Relaxed point defects in SnO2 (P42/mnm)

Each is one defect in a periodic cell, named by the atoms that it adds and removes. Nearby atoms may have rearranged, and its site needn't be the most stable one. Unless it was free, the lattice is the bulk crystal's, which may come from another functional.

Cr in place of one Sn atom (CrO48Sn23, charge +2), loosely relaxed in HSE06:
72
Lattice="9.52 0 0 0 9.52 0 0 0 9.6024" pbc="T T T"
Cr 0.005 0.003 0.002
O 6.204 1.473 -0.001
O 8.048 3.316 -0.001
O 8.67 0.851 1.339
O 0.852 8.669 1.352
O 3.817 0.911 1.592
Sn 2.368 2.368 1.592
Sn 7.115 2.405 1.581
O 0.913 3.818 1.592
O 5.672 3.848 1.598
O 3.848 5.672 1.597
O 8.61 5.702 1.592
Sn 2.404 7.117 1.581
Sn 7.155 7.155 1.59
O 5.701 8.609 1.592
Sn 4.761 -0.001 3.193
O 1.424 1.427 3.171
O 6.267 1.424 3.174
O 3.289 3.287 3.195
O 8.097 3.253 3.174
Sn 0.001 4.76 3.193
Sn 4.761 4.762 3.205
O 6.234 6.234 3.193
O 1.427 6.265 3.175
O 3.255 8.094 3.175
O 8.095 8.097 3.171
Sn 0.003 9.518 3.194
O 3.839 0.925 4.799
O 8.605 0.916 4.8
Sn 2.38 2.379 4.8
Sn 7.148 2.373 4.799
O 0.927 3.839 4.799
O 5.691 3.831 4.799
O 3.832 5.69 4.801
O 8.595 5.681 4.799
Sn 2.374 7.147 4.801
Sn 7.142 7.141 4.8
O 0.917 8.605 4.803
O 5.682 8.594 4.799
Sn 4.761 0 6.406
Sn 9.518 0.003 6.411
O 1.429 1.424 6.428
O 6.265 1.427 6.423
O 3.289 3.288 6.404
O 8.095 3.255 6.424
Sn 0.001 4.76 6.406
Sn 4.763 4.76 6.396
O 6.234 6.233 6.406
O 1.425 6.266 6.425
O 3.254 8.095 6.425
O 8.097 8.092 6.427
O 3.819 0.911 8.007
Sn 2.369 2.367 8.007
Sn 7.12 2.4 8.019
O 0.912 3.816 8.007
O 5.674 3.846 8.002
O 3.848 5.672 8.002
O 8.61 5.701 8.007
Sn 2.405 7.116 8.019
Sn 7.156 7.155 8.009
O 5.703 8.609 8.007
O 8.669 0.851 8.243
O 0.852 8.669 8.258
Sn 4.761 0 9.601
O 1.35 1.35 9.601
O 3.273 3.271 9.6
Sn 0.001 4.76 9.601
Sn 4.762 4.76 9.6
O 1.474 6.204 9.601
O 6.249 6.248 9.601
O 3.317 8.047 9.601
O 8.169 8.168 9.601

Cr in place of one Sn atom (CrO48Sn23, charge +1, atomic moments summing to 0.9 μB), loosely relaxed in HSE06:
72
Lattice="9.52 0 0 0 9.52 0 0 0 9.6024" pbc="T T T"
O 8.656 0.865 1.437
O 0.866 8.655 1.439
O 3.816 0.908 1.593
Sn 2.361 2.36 1.6
Sn 7.144 2.376 1.579
O 0.909 3.816 1.593
O 5.682 3.839 1.593
O 3.84 5.681 1.593
O 8.613 5.705 1.593
Sn 2.377 7.144 1.579
Sn 7.162 7.161 1.599
O 5.705 8.612 1.593
Sn 0.001 0 3.179
Sn 4.761 0 3.195
O 1.442 1.443 3.193
O 6.255 1.431 3.181
O 3.296 3.295 3.192
O 8.09 3.265 3.181
Sn 0.001 4.76 3.195
Sn 4.761 4.761 3.196
O 6.227 6.226 3.192
O 1.433 6.254 3.181
O 3.267 8.088 3.181
O 8.078 8.078 3.193
O 3.85 0.932 4.799
O 8.604 0.918 4.8
Sn 2.385 2.384 4.8
Sn 7.147 2.374 4.8
O 0.933 3.849 4.8
O 5.689 3.833 4.8
O 3.833 5.688 4.8
O 8.589 5.671 4.799
Sn 2.375 7.146 4.8
Sn 7.137 7.136 4.8
O 0.918 8.603 4.799
O 5.672 8.588 4.8
Sn 0.001 0 6.421
Sn 4.761 0 6.404
O 1.444 1.442 6.406
O 6.254 1.432 6.418
O 3.296 3.295 6.407
O 8.089 3.266 6.418
Sn 0.001 4.76 6.404
Sn 4.761 4.76 6.404
O 6.227 6.225 6.408
O 1.432 6.254 6.418
O 3.266 8.089 6.418
O 8.08 8.077 6.406
O 3.816 0.907 8.006
Sn 2.361 2.36 7.998
Sn 7.145 2.376 8.02
O 0.908 3.815 8.006
O 5.682 3.839 8.007
O 3.839 5.681 8.007
O 8.613 5.704 8.006
Sn 2.377 7.144 8.02
Sn 7.162 7.161 8
O 5.705 8.613 8.006
O 8.655 0.866 8.16
O 0.866 8.655 8.162
Cr 0.003 0.002 9.601
Sn 4.761 0 9.601
O 1.346 1.345 9.601
O 6.202 1.467 9.601
O 3.265 3.264 9.601
O 8.054 3.319 9.601
Sn 0.001 4.76 9.601
Sn 4.761 4.76 9.601
O 1.468 6.201 9.601
O 6.256 6.255 9.601
O 3.32 8.053 9.601
O 8.175 8.174 9.601

Cr in place of one Sn atom (CrO48Sn23, atomic moments summing to 1.8 μB), loosely relaxed in HSE06:
72
Lattice="9.52 0 0 0 9.52 0 0 0 9.6024" pbc="T T T"
Sn 0.008 4.766 -0.001
O 8.641 0.893 1.501
O 0.894 8.639 1.502
O 3.829 0.915 1.595
Sn 2.356 2.355 1.588
Sn 7.17 2.367 1.584
O 0.917 3.827 1.595
O 5.695 3.84 1.592
O 3.841 5.694 1.592
O 8.619 5.708 1.595
Sn 2.367 7.168 1.586
Sn 7.179 7.178 1.591
O 5.708 8.619 1.595
Sn 0.008 0.006 3.168
Sn 4.769 0.007 3.195
O 1.459 1.459 3.203
O 6.244 1.451 3.19
O 3.303 3.302 3.187
O 8.085 3.29 3.191
Sn 0.008 4.767 3.194
Sn 4.767 4.767 3.188
O 1.452 6.242 3.191
O 6.232 6.231 3.187
O 3.293 8.083 3.191
O 8.076 8.075 3.204
O 3.856 0.937 4.799
O 8.609 0.925 4.799
Sn 2.394 2.393 4.8
Sn 7.154 2.381 4.8
O 5.691 3.843 4.8
O 0.938 3.855 4.799
O 3.844 5.69 4.8
O 8.598 5.678 4.799
Sn 7.142 7.141 4.799
Sn 2.382 7.153 4.8
O 0.925 8.609 4.799
O 5.68 8.597 4.8
Sn 0.007 0.007 6.431
Sn 4.768 0.007 6.404
O 1.459 1.458 6.397
O 6.243 1.451 6.409
O 3.303 3.302 6.413
O 8.085 3.291 6.409
Sn 0.008 4.767 6.404
Sn 4.767 4.766 6.411
O 1.451 6.243 6.409
O 6.232 6.231 6.412
O 3.292 8.084 6.408
O 8.076 8.074 6.396
O 3.828 0.915 8.004
Sn 2.356 2.355 8.01
Sn 7.169 2.366 8.014
O 0.916 3.828 8.004
O 5.695 3.84 8.008
O 3.841 5.694 8.008
O 8.62 5.707 8.005
Sn 2.367 7.169 8.013
Sn 7.179 7.178 8.009
O 5.708 8.618 8.004
O 8.64 0.893 8.097
O 0.893 8.64 8.099
Cr 0.005 0.006 9.601
Sn 4.767 0.007 9.6
O 1.375 1.374 9.6
O 6.205 1.476 9.601
O 3.28 3.279 9.601
O 8.058 3.33 9.6
Sn 4.768 4.767 9.601
O 1.477 6.204 9.6
O 6.257 6.256 9.601
O 3.33 8.057 9.601
O 8.162 8.161 9.6

Cr in place of one Sn atom (CrO48Sn23, charge -1, atomic moments summing to 2.7 μB), relaxed in HSE06:
72
Lattice="9.52 0 0 0 9.52 0 0 0 9.6024" pbc="T T T"
O 3.843 0.923 1.601
O 8.622 0.912 1.561
Sn 2.358 2.357 1.578
Sn 7.18 2.355 1.592
O 0.924 3.842 1.601
O 5.7 3.835 1.597
O 3.836 5.699 1.597
O 8.612 5.693 1.6
Sn 2.356 7.179 1.592
Sn 7.179 7.179 1.578
O 0.913 8.621 1.561
O 5.693 8.611 1.6
Sn 0.007 0.006 3.165
Sn 4.768 0.007 3.196
O 1.468 1.467 3.208
O 6.228 1.461 3.2
O 3.305 3.304 3.187
O 8.074 3.306 3.201
Sn 0.008 4.767 3.196
Sn 4.767 4.766 3.186
O 1.461 6.227 3.2
O 6.23 6.229 3.186
O 3.307 8.073 3.201
O 8.067 8.066 3.208
O 3.854 0.934 4.799
O 8.609 0.925 4.8
Sn 2.395 2.394 4.8
Sn 7.155 2.379 4.8
O 5.689 3.845 4.8
O 0.935 3.853 4.8
O 3.846 5.688 4.799
O 8.6 5.68 4.799
Sn 7.142 7.141 4.8
Sn 2.38 7.154 4.8
O 0.926 8.608 4.8
O 5.681 8.599 4.8
Sn 0.007 0.007 6.435
Sn 4.768 0.007 6.403
O 1.468 1.467 6.392
O 6.228 1.46 6.399
O 3.306 3.305 6.412
O 8.074 3.306 6.398
Sn 0.008 4.767 6.403
Sn 4.767 4.767 6.413
O 1.461 6.227 6.399
O 6.23 6.229 6.414
O 3.307 8.073 6.398
O 8.067 8.066 6.391
O 3.843 0.923 7.999
O 8.622 0.913 8.038
Sn 2.358 2.357 8.021
Sn 7.18 2.355 8.008
O 0.924 3.842 7.999
O 5.7 3.835 8.002
O 3.836 5.699 8.002
O 8.612 5.692 7.999
Sn 2.356 7.179 8.008
Sn 7.179 7.179 8.022
O 0.913 8.621 8.038
O 5.693 8.611 7.999
Cr 0.008 0.007 9.601
Sn 4.767 0.006 9.601
O 1.438 1.437 9.601
O 6.204 1.476 9.601
O 3.305 3.304 9.601
O 8.057 3.33 9.601
Sn 0.007 4.766 9.601
Sn 4.767 4.767 9.601
O 1.477 6.203 9.601
O 6.231 6.23 9.601
O 3.331 8.057 9.601
O 8.1 8.099 9.601
